Relaxed structures from a DFT study of N at the Σ13 (431)[-111] symmetric tilt grain boundary in fcc Cu

They can include metastable forms and reference structures, such as a clean host or a free molecule. Learned potentials proposed many of the starting structures, and made any amorphous part.

A periodic cell (203 Cu and 1 N atoms), relaxed in r2SCAN with the first 30 atoms held:
204
Lattice="8.2576 5.2632 0 -2.0644 10.5264 0 0 0 24.3957" pbc="T T T"
Cu -0.011 1.46 0
Cu 4.099 2.841 0
Cu 1.796 4.2 0
Cu 4.048 5.269 0
Cu 2.053 6.723 0
Cu -0.03 8.105 0
Cu 6.164 8.105 0
Cu 3.86 9.463 0
Cu -0.081 10.531 0
Cu 6.112 10.532 0
Cu 4.118 11.986 0
Cu 5.925 14.727 0
Cu 0.014 5.767 1.167
Cu 6.208 5.767 1.167
Cu 2.079 11.029 1.167
Cu 2.089 2.034 1.319
Cu 4.154 7.297 1.319
Cu 6.218 12.56 1.319
Cu -0.046 3.351 1.593
Cu 2.018 8.614 1.593
Cu 4.084 13.877 1.593
Cu -0.046 3.351 22.803
Cu 2.018 8.614 22.803
Cu 4.084 13.877 22.803
Cu 2.089 2.034 23.076
Cu 4.154 7.297 23.076
Cu 6.218 12.56 23.076
Cu 0.014 5.767 23.229
Cu 6.208 5.767 23.229
Cu 2.079 11.029 23.229
Cu 4.125 4.703 2.211
Cu -0.003 9.96 2.216
Cu 6.196 9.976 2.22
Cu 0.047 0.904 2.394
Cu 2.111 6.169 2.394
Cu 4.177 11.43 2.399
Cu 0.006 7.596 2.769
Cu 6.202 7.608 2.752
Cu 2.071 12.863 2.752
Cu 2.024 3.76 3.068
Cu 4.092 9.023 3.078
Cu 6.154 14.286 3.076
Cu 0.011 5.158 3.527
Cu 6.202 5.155 3.513
Cu 2.076 10.41 3.522
Cu 2.075 1.337 3.802
Cu 4.14 6.606 3.802
Cu 6.206 11.869 3.823
Cu -0.009 2.743 4.136
Cu 4.119 13.26 4.137
Cu 2.053 7.992 4.151
Cu 4.106 4.137 4.56
Cu -0.022 9.394 4.577
Cu 6.174 9.41 4.577
Cu 0 0.317 4.863
Cu 2.066 5.571 4.863
Cu 4.135 10.835 4.878
Cu 6.191 7 5.209
Cu 2.061 12.247 5.212
Cu 0 6.983 5.256
Cu 2.042 3.138 5.562
Cu 4.104 8.404 5.58
Cu 6.169 13.67 5.576
Cu 6.176 4.551 5.927
Cu -0.015 4.561 5.965
Cu 2.048 9.799 5.952
Cu 4.116 5.986 6.251
Cu -0.015 11.24 6.263
Cu 6.194 11.252 6.297
Cu -0.009 2.151 6.62
Cu 4.12 12.656 6.623
Cu 2.051 7.377 6.654
Cu 4.1 3.538 6.977
Cu -0.031 8.79 7.014
Cu 6.169 8.821 7.001
Cu 2.035 4.955 7.326
Cu 6.162 15.492 7.326
Cu 4.112 10.222 7.352
Cu 6.181 6.402 7.617
Cu 2.059 11.646 7.629
Cu 0.009 6.374 7.752
Cu 2.045 2.524 8.048
Cu 4.1 7.799 8.065
Cu 6.171 13.063 8.059
Cu 6.151 3.933 8.374
Cu 2.013 9.178 8.409
Cu -0.039 3.966 8.452
Cu 4.087 5.386 8.661
Cu -0.049 10.637 8.701
Cu 6.198 10.662 8.736
Cu -0.01 1.527 9.073
Cu 4.14 12.033 9.11
Cu 2.067 6.758 9.187
Cu 4.093 2.933 9.434
Cu 6.147 8.207 9.443
Cu -0.047 8.142 9.493
Cu 2.011 4.358 9.758
Cu 4.041 9.646 9.805
Cu 6.113 14.891 9.787
Cu 6.154 5.835 9.961
Cu 2.022 11.101 9.984
Cu 0.077 5.798 10.391
Cu 2.071 1.913 10.601
Cu 4.146 7.213 10.602
Cu 6.207 12.43 10.593
Cu 4.078 13.767 10.835
Cu -0.126 3.292 10.884
Cu 1.998 8.534 10.892
Cu 4.059 4.807 11.011
Cu -0.056 9.999 11.044
Cu 6.137 10.028 11.049
N 1.01 2.397 12.187
Cu 2.05 4.005 12.197
Cu 6.158 5.226 12.166
Cu 2.251 6.387 12.173
Cu -0.025 7.636 12.193
Cu 6.122 7.679 12.218
Cu 4.089 9.104 12.203
Cu 2.102 10.575 12.206
Cu 4.379 11.618 12.182
Cu 2.11 13.012 12.168
Cu 6.154 14.291 12.185
Cu 0.028 0.878 12.792
Cu 6.136 10.047 13.345
Cu 4.07 4.791 13.371
Cu -0.008 9.971 13.386
Cu -0.1 3.363 13.513
Cu 2.01 8.509 13.507
Cu 4.079 13.761 13.532
Cu 2.154 1.933 13.782
Cu 4.143 7.195 13.795
Cu 6.217 12.432 13.799
Cu 0.094 5.814 14.01
Cu 6.187 5.828 14.39
Cu 2.06 11.09 14.431
Cu 2.032 4.359 14.641
Cu 4.06 9.632 14.599
Cu 6.134 14.868 14.607
Cu -0.029 8.125 14.928
Cu 6.164 8.205 14.943
Cu 4.125 2.933 14.965
Cu 2.084 6.751 15.227
Cu 0.02 1.533 15.302
Cu 4.169 12.036 15.28
Cu 4.119 5.381 15.72
Cu -0.026 10.64 15.711
Cu 6.219 10.658 15.662
Cu -0.02 3.97 15.952
Cu 2.027 9.171 15.994
Cu 4.105 14.457 16.015
Cu 2.068 2.528 16.348
Cu 4.118 7.794 16.331
Cu 6.186 13.061 16.342
Cu 0.025 6.367 16.663
Cu 6.198 6.395 16.757
Cu 2.078 11.647 16.774
Cu 4.126 10.222 17.044
Cu 2.057 4.954 17.073
Cu 6.176 15.488 17.068
Cu 4.117 3.54 17.421
Cu -0.02 8.791 17.391
Cu 6.183 8.814 17.391
Cu 2.065 7.377 17.749
Cu 0.007 2.145 17.759
Cu 4.133 12.655 17.775
Cu 4.131 5.984 18.138
Cu -0.003 11.242 18.136
Cu 6.206 11.248 18.099
Cu -0.002 4.554 18.435
Cu 2.06 9.799 18.449
Cu 6.189 4.551 18.466
Cu 2.054 3.136 18.835
Cu 4.116 8.403 18.815
Cu 6.178 13.667 18.825
Cu 0.009 6.982 19.143
Cu 6.205 6.997 19.176
Cu 2.072 12.248 19.186
Cu 0.012 0.317 19.533
Cu 2.077 5.571 19.534
Cu 4.145 10.834 19.52
Cu 4.115 4.137 19.836
Cu -0.014 9.394 19.823
Cu 6.184 9.407 19.819
Cu 2.061 7.991 20.247
Cu 0.001 2.739 20.255
Cu 4.127 13.259 20.263
Cu 2.084 1.337 20.594
Cu 4.148 6.605 20.588
Cu 6.214 11.866 20.576
Cu 0.018 5.157 20.871
Cu 6.21 5.156 20.881
Cu 2.084 10.411 20.876
Cu 2.029 3.761 21.33
Cu 4.096 9.021 21.317
Cu 6.158 14.286 21.323
Cu 0.01 7.597 21.628
Cu 6.206 7.604 21.639
Cu 2.075 12.865 21.646
Cu 0.051 0.903 22.003
Cu 2.115 6.169 22.002
Cu 4.18 11.427 21.999
Cu 4.13 4.707 22.182
Cu 0.003 9.964 22.179
Cu 6.197 9.971 22.176

A periodic cell (204 Cu atoms), relaxed in r2SCAN with the first 30 atoms held:
204
Lattice="8.2576 5.2632 0 -2.0644 10.5264 0 0 0 24.3957" pbc="T T T"
Cu -0.011 1.46 0
Cu 4.099 2.841 0
Cu 1.796 4.2 0
Cu 4.048 5.269 0
Cu 2.053 6.723 0
Cu -0.03 8.105 0
Cu 6.164 8.105 0
Cu 3.86 9.463 0
Cu -0.081 10.531 0
Cu 6.112 10.532 0
Cu 4.118 11.986 0
Cu 5.925 14.727 0
Cu 0.014 5.767 1.167
Cu 6.208 5.767 1.167
Cu 2.079 11.029 1.167
Cu 2.089 2.034 1.319
Cu 4.154 7.297 1.319
Cu 6.218 12.56 1.319
Cu -0.046 3.351 1.593
Cu 2.018 8.614 1.593
Cu 4.084 13.877 1.593
Cu -0.046 3.351 22.803
Cu 2.018 8.614 22.803
Cu 4.084 13.877 22.803
Cu 2.089 2.034 23.076
Cu 4.154 7.297 23.076
Cu 6.218 12.56 23.076
Cu 0.014 5.767 23.229
Cu 6.208 5.767 23.229
Cu 2.079 11.029 23.229
Cu 4.13 4.709 2.207
Cu 0.004 9.961 2.215
Cu 6.199 9.972 2.22
Cu 0.053 0.897 2.381
Cu 2.115 6.177 2.391
Cu 4.18 11.424 2.393
Cu 6.204 7.606 2.742
Cu 2.076 12.866 2.744
Cu 0.013 7.598 2.771
Cu 2.031 3.771 3.052
Cu 4.098 9.021 3.079
Cu 6.161 14.28 3.068
Cu 6.209 5.149 3.5
Cu 0.02 5.165 3.524
Cu 2.083 10.412 3.519
Cu 2.084 1.342 3.794
Cu 4.147 6.609 3.798
Cu 6.215 11.861 3.817
Cu 0.002 2.748 4.102
Cu 4.128 13.251 4.125
Cu 2.066 7.999 4.155
Cu 4.116 4.139 4.546
Cu -0.009 9.399 4.577
Cu 6.189 9.401 4.578
Cu 0.013 0.311 4.833
Cu 2.078 5.583 4.854
Cu 4.146 10.825 4.872
Cu 6.2 6.994 5.186
Cu 2.075 12.247 5.204
Cu 0.015 6.989 5.258
Cu 2.059 3.154 5.533
Cu 4.126 8.403 5.592
Cu 6.184 13.656 5.555
Cu 6.185 4.539 5.9
Cu 0.004 4.57 5.952
Cu 2.066 9.807 5.952
Cu 4.123 5.987 6.243
Cu 6.209 11.234 6.288
Cu 0 11.253 6.253
Cu 0.006 2.165 6.536
Cu 4.137 12.636 6.609
Cu 2.072 7.391 6.659
Cu 4.119 3.54 6.953
Cu -0.011 8.801 7.013
Cu 6.195 8.809 7.02
Cu 2.055 4.972 7.313
Cu 6.175 15.48 7.267
Cu 4.132 10.22 7.362
Cu 6.179 6.389 7.579
Cu 2.081 11.652 7.633
Cu 0.031 6.385 7.745
Cu 2.075 2.562 8.003
Cu 6.196 13.034 8.025
Cu 4.128 7.79 8.091
Cu 4.104 14.43 8.333
Cu -0.011 4.001 8.43
Cu 2.037 9.187 8.419
Cu 4.092 5.369 8.657
Cu -0.032 10.661 8.679
Cu 6.223 10.66 8.743
Cu -0.004 1.585 8.879
Cu 4.179 12.041 9.14
Cu 2.093 6.758 9.179
Cu 4.134 2.937 9.413
Cu -0.017 8.15 9.489
Cu 6.187 8.183 9.486
Cu 6.147 14.816 9.689
Cu 2.018 4.367 9.775
Cu 4.082 9.626 9.816
Cu 6.138 5.77 9.91
Cu 2.067 11.102 9.992
Cu 0.108 5.842 10.414
Cu 2.121 1.978 10.535
Cu 6.225 12.468 10.634
Cu 4.168 7.165 10.66
Cu -0.017 3.389 10.893
Cu 2.027 8.502 10.897
Cu 4.082 13.808 10.873
Cu 4.048 4.758 11.025
Cu -0.017 10.045 11.022
Cu -0.035 0.965 11.094
Cu 6.181 10.063 11.052
Cu 2.007 3.851 12.198
Cu 6.122 5.346 12.202
Cu 2.184 6.305 12.17
Cu -0.03 7.694 12.19
Cu 6.267 7.751 12.184
Cu 4.144 9.098 12.197
Cu 2.133 10.535 12.207
Cu 4.373 11.625 12.165
Cu 2.062 12.968 12.183
Cu 6.156 14.431 12.196
Cu -0.042 0.945 13.314
Cu 6.173 10.046 13.347
Cu 4.044 4.742 13.373
Cu -0.02 10.028 13.379
Cu -0.021 3.371 13.497
Cu 2.024 8.483 13.491
Cu 4.076 13.789 13.513
Cu 4.167 7.149 13.716
Cu 6.216 12.451 13.742
Cu 2.122 1.964 13.844
Cu 0.111 5.83 13.952
Cu 2.057 11.089 14.418
Cu 6.131 5.753 14.493
Cu 2.012 4.35 14.621
Cu 4.073 9.612 14.579
Cu 6.139 14.793 14.706
Cu -0.025 8.129 14.901
Cu 6.181 8.167 14.905
Cu 4.13 2.923 14.983
Cu 2.089 6.742 15.21
Cu 4.175 12.029 15.254
Cu -0.012 1.574 15.522
Cu 6.216 10.649 15.65
Cu 4.083 5.356 15.738
Cu -0.043 10.648 15.717
Cu -0.02 3.991 15.961
Cu 2.027 9.171 15.976
Cu 4.097 14.416 16.064
Cu 4.121 7.777 16.299
Cu 2.07 2.55 16.39
Cu 6.191 13.021 16.37
Cu 0.027 6.371 16.645
Cu 6.171 6.378 16.818
Cu 2.075 11.641 16.767
Cu 4.125 10.208 17.032
Cu 2.047 4.959 17.082
Cu 6.166 15.467 17.128
Cu 4.112 3.53 17.445
Cu -0.019 8.789 17.381
Cu 6.188 8.799 17.372
Cu 2.068 7.38 17.733
Cu 4.134 12.626 17.787
Cu 0 2.157 17.859
Cu -0.006 11.244 18.142
Cu 6.206 11.224 18.105
Cu 4.117 5.978 18.152
Cu -0.002 4.561 18.443
Cu 2.06 9.795 18.443
Cu 6.179 4.529 18.497
Cu 4.121 8.394 18.802
Cu 6.179 13.647 18.842
Cu 2.055 3.145 18.861
Cu 0.012 6.98 19.135
Cu 6.195 6.986 19.208
Cu 2.072 12.238 19.192
Cu 2.075 5.575 19.541
Cu 4.144 10.817 19.523
Cu 0.009 0.305 19.562
Cu -0.012 9.391 19.819
Cu 6.186 9.394 19.816
Cu 4.112 4.132 19.852
Cu 2.064 7.99 20.241
Cu -0.001 2.741 20.293
Cu 4.126 13.243 20.272
Cu 2.082 1.335 20.601
Cu 4.144 6.601 20.598
Cu 6.214 11.853 20.579
Cu 6.206 5.144 20.897
Cu 0.017 5.158 20.873
Cu 2.081 10.406 20.877
Cu 2.028 3.766 21.342
Cu 4.096 9.016 21.314
Cu 6.159 14.276 21.328
Cu 0.011 7.594 21.622
Cu 2.075 12.861 21.649
Cu 6.202 7.601 21.651
Cu 0.052 0.894 22.015
Cu 2.114 6.171 22.006
Cu 4.181 11.419 22.004
Cu 4.127 4.702 22.191
Cu 0.002 9.957 22.181
Cu 6.197 9.966 22.176

A slab (204 Cu and 1 N atoms), relaxed in r2SCAN with the first 30 atoms held:
205
Lattice="8.2576 5.2632 0 -2.0644 10.5264 0 0 0 36.46" pbc="T T F"
Cu -0.029 3.389 15.951
Cu 2.035 8.652 15.951
Cu 4.101 13.914 15.951
Cu 2.105 2.071 16.213
Cu 4.17 7.334 16.213
Cu 6.234 12.597 16.213
Cu 0.033 5.803 16.358
Cu 6.226 5.803 16.358
Cu 2.098 11.066 16.358
Cu -0.005 1.479 17.526
Cu 4.051 5.285 17.508
Cu 2.059 6.742 17.526
Cu -0.078 10.548 17.508
Cu 6.115 10.548 17.508
Cu 4.125 12.004 17.526
Cu 4.105 2.859 17.551
Cu 1.799 4.215 17.596
Cu -0.025 8.122 17.551
Cu 6.169 8.122 17.551
Cu 3.864 9.479 17.596
Cu 5.928 14.742 17.596
Cu 0.005 5.762 18.693
Cu 6.199 5.762 18.693
Cu 2.071 11.025 18.693
Cu 2.086 2.026 18.859
Cu 4.151 7.29 18.859
Cu 6.215 12.553 18.859
Cu -0.052 3.346 19.14
Cu 2.012 8.609 19.14
Cu 4.077 13.871 19.14
Cu 4.172 4.809 6.502
Cu 0.043 10.072 6.502
Cu 6.236 10.073 6.502
Cu 0.017 3.399 6.798
Cu 2.081 8.662 6.799
Cu 4.146 13.925 6.798
Cu 2.071 1.972 7.097
Cu 4.136 7.236 7.098
Cu 6.2 12.499 7.097
Cu 0.018 5.819 7.393
Cu 6.211 5.819 7.395
Cu 2.082 11.082 7.395
Cu 2.072 4.391 7.725
Cu 4.137 9.654 7.726
Cu 6.201 14.918 7.725
Cu 4.128 2.946 8.062
Cu -0.001 8.209 8.062
Cu 6.192 8.21 8.062
Cu 0.001 1.536 8.405
Cu 2.065 6.799 8.405
Cu 4.13 12.062 8.405
Cu 4.127 5.414 8.818
Cu -0.002 10.677 8.818
Cu 6.191 10.678 8.818
Cu 0.014 3.986 9.158
Cu 6.207 3.986 9.158
Cu 2.078 9.249 9.159
Cu 2.074 2.581 9.515
Cu 4.139 7.844 9.515
Cu 6.204 13.108 9.515
Cu 0.025 6.424 9.844
Cu 6.218 6.424 9.845
Cu 2.089 11.687 9.845
Cu 2.083 5.007 10.209
Cu 4.147 10.271 10.209
Cu 6.211 15.534 10.209
Cu 4.142 3.58 10.531
Cu 0.013 8.844 10.532
Cu 6.206 8.844 10.531
Cu 0.02 2.168 10.909
Cu 2.085 7.431 10.909
Cu 4.149 12.695 10.908
Cu 4.155 6.022 11.251
Cu 0.027 11.285 11.252
Cu 6.22 11.286 11.251
Cu 0.023 4.593 11.589
Cu 6.216 4.593 11.588
Cu 2.087 9.856 11.59
Cu 2.075 3.183 11.972
Cu 4.139 8.447 11.971
Cu 6.204 13.71 11.972
Cu 0.032 7.026 12.297
Cu 6.225 7.027 12.299
Cu 2.096 12.29 12.299
Cu 0.04 0.352 12.671
Cu 2.104 5.615 12.67
Cu 4.169 10.879 12.67
Cu 4.142 4.177 12.953
Cu 0.012 9.44 12.953
Cu 6.206 9.44 12.953
Cu 0.019 2.777 13.398
Cu 2.083 8.04 13.398
Cu 4.148 13.304 13.397
Cu 2.107 1.382 13.716
Cu 4.172 6.646 13.716
Cu 6.237 11.909 13.716
Cu 0.047 5.194 14.009
Cu 6.24 5.194 14.009
Cu 2.11 10.457 14.01
Cu 2.053 3.799 14.466
Cu 4.116 9.062 14.465
Cu 6.181 14.325 14.467
Cu 0.031 7.639 14.771
Cu 6.223 7.64 14.771
Cu 2.095 12.903 14.771
Cu 0.074 0.945 15.133
Cu 2.14 6.208 15.133
Cu 4.204 11.472 15.132
Cu 4.162 4.747 15.293
Cu 0.032 10.009 15.294
Cu 6.226 10.01 15.293
Cu 4.115 4.693 19.726
Cu -0.012 9.959 19.724
Cu 6.181 9.957 19.723
Cu 0.039 0.894 19.917
Cu 2.105 6.156 19.912
Cu 4.169 11.42 19.916
Cu 0.002 7.592 20.291
Cu 6.195 7.592 20.294
Cu 2.067 12.854 20.293
Cu 2.022 3.752 20.6
Cu 4.087 9.017 20.598
Cu 6.152 14.28 20.6
Cu 0.005 5.145 21.043
Cu 6.198 5.144 21.042
Cu 2.071 10.409 21.043
Cu 2.072 1.326 21.339
Cu 4.136 6.589 21.334
Cu 6.203 11.853 21.338
Cu -0.009 2.723 21.666
Cu 2.055 7.988 21.664
Cu 4.122 13.249 21.667
Cu 4.113 4.128 22.092
Cu -0.016 9.393 22.088
Cu 6.175 9.393 22.086
Cu 0.004 0.299 22.388
Cu 2.069 5.563 22.381
Cu 4.134 10.826 22.385
Cu 0 6.976 22.757
Cu 6.19 6.972 22.757
Cu 2.063 12.241 22.758
Cu 2.05 3.132 23.088
Cu 4.111 8.392 23.082
Cu 6.177 13.658 23.09
Cu -0.01 4.542 23.462
Cu 6.188 4.538 23.464
Cu 2.054 9.807 23.465
Cu 4.121 5.967 23.799
Cu -0.004 11.234 23.802
Cu 6.189 11.233 23.802
Cu -0.008 2.118 24.14
Cu 2.057 7.384 24.137
Cu 4.121 12.645 24.143
Cu 4.12 3.534 24.525
Cu -0.016 8.798 24.512
Cu 6.177 8.789 24.506
Cu 2.053 4.955 24.841
Cu 4.121 10.216 24.839
Cu 6.186 15.48 24.853
Cu -0.007 6.372 25.208
Cu 6.182 6.358 25.209
Cu 2.059 11.634 25.215
Cu 4.114 7.782 25.543
Cu 2.051 2.524 25.555
Cu 6.182 13.047 25.559
Cu -0.019 3.935 25.905
Cu 2.05 9.204 25.909
Cu 4.124 14.458 25.925
Cu 6.178 10.615 26.245
Cu 4.111 5.357 26.268
Cu -0.012 10.626 26.253
Cu -0.006 1.515 26.6
Cu 2.055 6.78 26.594
Cu 4.128 12.038 26.603
Cu 6.168 8.187 26.944
Cu 4.11 2.928 26.96
Cu -0.014 8.204 26.951
Cu 2.042 4.348 27.284
Cu 4.107 9.598 27.274
Cu 6.18 14.873 27.302
Cu -0.044 5.768 27.628
Cu 6.179 5.772 27.646
Cu 2.03 11.038 27.656
Cu 2.044 1.9 28.041
Cu 4.097 7.152 28.031
Cu 6.176 12.411 28.053
Cu -0.049 3.311 28.37
Cu 2.042 8.568 28.371
Cu 4.126 13.779 28.415
Cu -0.003 10.04 28.732
Cu 6.155 9.996 28.715
Cu 4.045 4.79 28.777
Cu 2.015 6.191 29.036
Cu 4.118 11.374 29.043
Cu 0.003 0.941 29.077
Cu -0.009 7.612 29.358
Cu 6.185 7.579 29.373
Cu 2.006 12.794 29.481
Cu 4.117 8.983 29.648
Cu 1.961 3.749 29.655
Cu 6.25 14.309 29.661
Cu -0.029 5.192 29.945
N 5.093 3.741 29.958
Cu 6.267 5.174 30.018
Cu 2.075 10.369 29.974

A slab (204 Cu and 1 N atoms), relaxed in r2SCAN with the first 30 atoms held:
205
Lattice="8.2576 5.2632 0 -2.0644 10.5264 0 0 0 36.46" pbc="T T F"
Cu -0.029 3.389 15.951
Cu 2.035 8.652 15.951
Cu 4.101 13.914 15.951
Cu 2.105 2.071 16.213
Cu 4.17 7.334 16.213
Cu 6.234 12.597 16.213
Cu 0.033 5.803 16.358
Cu 6.226 5.803 16.358
Cu 2.098 11.066 16.358
Cu -0.005 1.479 17.526
Cu 4.051 5.285 17.508
Cu 2.059 6.742 17.526
Cu -0.078 10.548 17.508
Cu 6.115 10.548 17.508
Cu 4.125 12.004 17.526
Cu 4.105 2.859 17.551
Cu 1.799 4.215 17.596
Cu -0.025 8.122 17.551
Cu 6.169 8.122 17.551
Cu 3.864 9.479 17.596
Cu 5.928 14.742 17.596
Cu 0.005 5.762 18.693
Cu 6.199 5.762 18.693
Cu 2.071 11.025 18.693
Cu 2.086 2.026 18.859
Cu 4.151 7.29 18.859
Cu 6.215 12.553 18.859
Cu -0.052 3.346 19.14
Cu 2.012 8.609 19.14
Cu 4.077 13.871 19.14
Cu 4.171 4.809 6.501
Cu 0.042 10.073 6.5
Cu 6.235 10.072 6.501
Cu 0.015 3.399 6.797
Cu 2.08 8.663 6.797
Cu 4.144 13.925 6.797
Cu 2.07 1.973 7.096
Cu 4.135 7.236 7.096
Cu 6.199 12.498 7.097
Cu 0.017 5.819 7.394
Cu 6.211 5.819 7.393
Cu 2.081 11.083 7.393
Cu 2.071 4.391 7.725
Cu 4.135 9.655 7.724
Cu 6.2 14.917 7.723
Cu 4.127 2.946 8.061
Cu -0.002 8.209 8.06
Cu 6.191 8.209 8.061
Cu 0 1.535 8.404
Cu 2.065 6.799 8.404
Cu 4.129 12.062 8.405
Cu 4.126 5.414 8.817
Cu -0.003 10.677 8.816
Cu 6.19 10.677 8.817
Cu 0.013 3.986 9.158
Cu 6.207 3.986 9.158
Cu 2.078 9.249 9.158
Cu 2.074 2.581 9.514
Cu 4.138 7.844 9.514
Cu 6.203 13.107 9.514
Cu 0.024 6.424 9.844
Cu 6.218 6.423 9.844
Cu 2.088 11.686 9.844
Cu 2.082 5.007 10.209
Cu 4.146 10.27 10.209
Cu 6.211 15.533 10.208
Cu 4.141 3.58 10.53
Cu 0.012 8.844 10.53
Cu 6.205 8.843 10.531
Cu 0.02 2.168 10.908
Cu 2.084 7.431 10.908
Cu 4.148 12.694 10.907
Cu 4.155 6.022 11.251
Cu 0.026 11.285 11.25
Cu 6.22 11.285 11.251
Cu 0.022 4.593 11.588
Cu 6.216 4.593 11.588
Cu 2.087 9.855 11.589
Cu 2.075 3.183 11.972
Cu 4.139 8.446 11.972
Cu 6.203 13.709 11.972
Cu 0.032 7.026 12.297
Cu 6.225 7.026 12.297
Cu 2.096 12.29 12.298
Cu 0.04 0.351 12.669
Cu 2.104 5.615 12.67
Cu 4.169 10.878 12.67
Cu 4.141 4.176 12.953
Cu 0.012 9.439 12.952
Cu 6.205 9.44 12.953
Cu 0.019 2.776 13.397
Cu 2.083 8.039 13.398
Cu 4.148 13.303 13.397
Cu 2.107 1.381 13.715
Cu 4.172 6.645 13.716
Cu 6.237 11.908 13.716
Cu 0.046 5.194 14.009
Cu 6.24 5.193 14.009
Cu 2.111 10.456 14.009
Cu 2.052 3.798 14.466
Cu 4.116 9.062 14.466
Cu 6.181 14.325 14.465
Cu 0.03 7.639 14.77
Cu 6.224 7.639 14.771
Cu 2.095 12.902 14.771
Cu 0.074 0.945 15.132
Cu 2.139 6.207 15.133
Cu 4.203 11.471 15.133
Cu 4.162 4.745 15.294
Cu 0.032 10.009 15.293
Cu 6.225 10.009 15.294
Cu 4.116 4.695 19.726
Cu -0.014 9.956 19.725
Cu 6.181 9.959 19.724
Cu 0.042 0.892 19.913
Cu 2.105 6.154 19.912
Cu 4.169 11.419 19.916
Cu 0.002 7.591 20.294
Cu 6.196 7.592 20.289
Cu 2.066 12.855 20.291
Cu 2.022 3.751 20.601
Cu 4.088 9.016 20.603
Cu 6.151 14.28 20.602
Cu 0.005 5.148 21.044
Cu 6.198 5.145 21.043
Cu 2.07 10.407 21.042
Cu 2.072 1.326 21.342
Cu 4.136 6.589 21.337
Cu 6.201 11.853 21.338
Cu -0.01 2.724 21.663
Cu 2.055 7.984 21.664
Cu 4.119 13.249 21.663
Cu 4.108 4.128 22.09
Cu -0.016 9.394 22.091
Cu 6.176 9.393 22.087
Cu 0.004 0.303 22.384
Cu 2.068 5.563 22.382
Cu 4.13 10.828 22.39
Cu -0.003 6.977 22.763
Cu 6.188 6.977 22.753
Cu 2.062 12.239 22.754
Cu 2.046 3.131 23.092
Cu 4.111 8.396 23.091
Cu 6.178 13.659 23.087
Cu -0.008 4.542 23.463
Cu 6.184 4.54 23.458
Cu 2.057 9.804 23.461
Cu 4.122 5.969 23.798
Cu -0.006 11.231 23.81
Cu 6.185 11.231 23.801
Cu -0.01 2.121 24.136
Cu 2.056 7.384 24.141
Cu 4.121 12.649 24.139
Cu 4.112 3.529 24.519
Cu -0.01 8.795 24.523
Cu 6.18 8.796 24.511
Cu 2.054 4.955 24.844
Cu 6.183 15.48 24.847
Cu 4.121 10.217 24.853
Cu -0.01 6.371 25.211
Cu 6.185 6.37 25.198
Cu 2.061 11.631 25.205
Cu 6.18 13.047 25.548
Cu 2.046 2.518 25.566
Cu 4.111 7.787 25.555
Cu -0.019 3.936 25.906
Cu 6.18 3.938 25.905
Cu 2.053 9.204 25.918
Cu 4.109 5.364 26.247
Cu -0.015 10.621 26.264
Cu 6.179 10.62 26.257
Cu -0.011 1.519 26.6
Cu 2.052 6.781 26.6
Cu 4.122 12.044 26.601
Cu 6.163 8.194 26.947
Cu 4.108 2.936 26.953
Cu -0.016 8.21 26.969
Cu 2.041 4.34 27.286
Cu 4.105 9.611 27.305
Cu 6.186 14.867 27.292
Cu -0.027 5.763 27.634
Cu 6.157 5.763 27.629
Cu 2.042 11.035 27.635
Cu 4.097 7.151 28.042
Cu 6.174 12.414 28.029
Cu 1.997 1.905 28.071
Cu -0.048 3.308 28.38
Cu 2.05 8.543 28.398
Cu 4.09 13.828 28.369
Cu 4.097 4.761 28.717
Cu 6.183 10.001 28.731
Cu -0.046 9.979 28.829
Cu -0.072 0.884 29.056
Cu 2.047 6.172 29.059
Cu 4.177 11.438 29.066
Cu -0.038 7.564 29.359
Cu 6.179 7.563 29.357
Cu 2.093 12.924 29.427
N 0.832 11.523 29.552
Cu 2.035 3.8 29.673
Cu 4.162 8.982 29.665
Cu 6.127 14.23 29.656
Cu 6.164 5.123 29.957
Cu 0.004 5.158 29.958
Cu 2.217 10.352 30.008
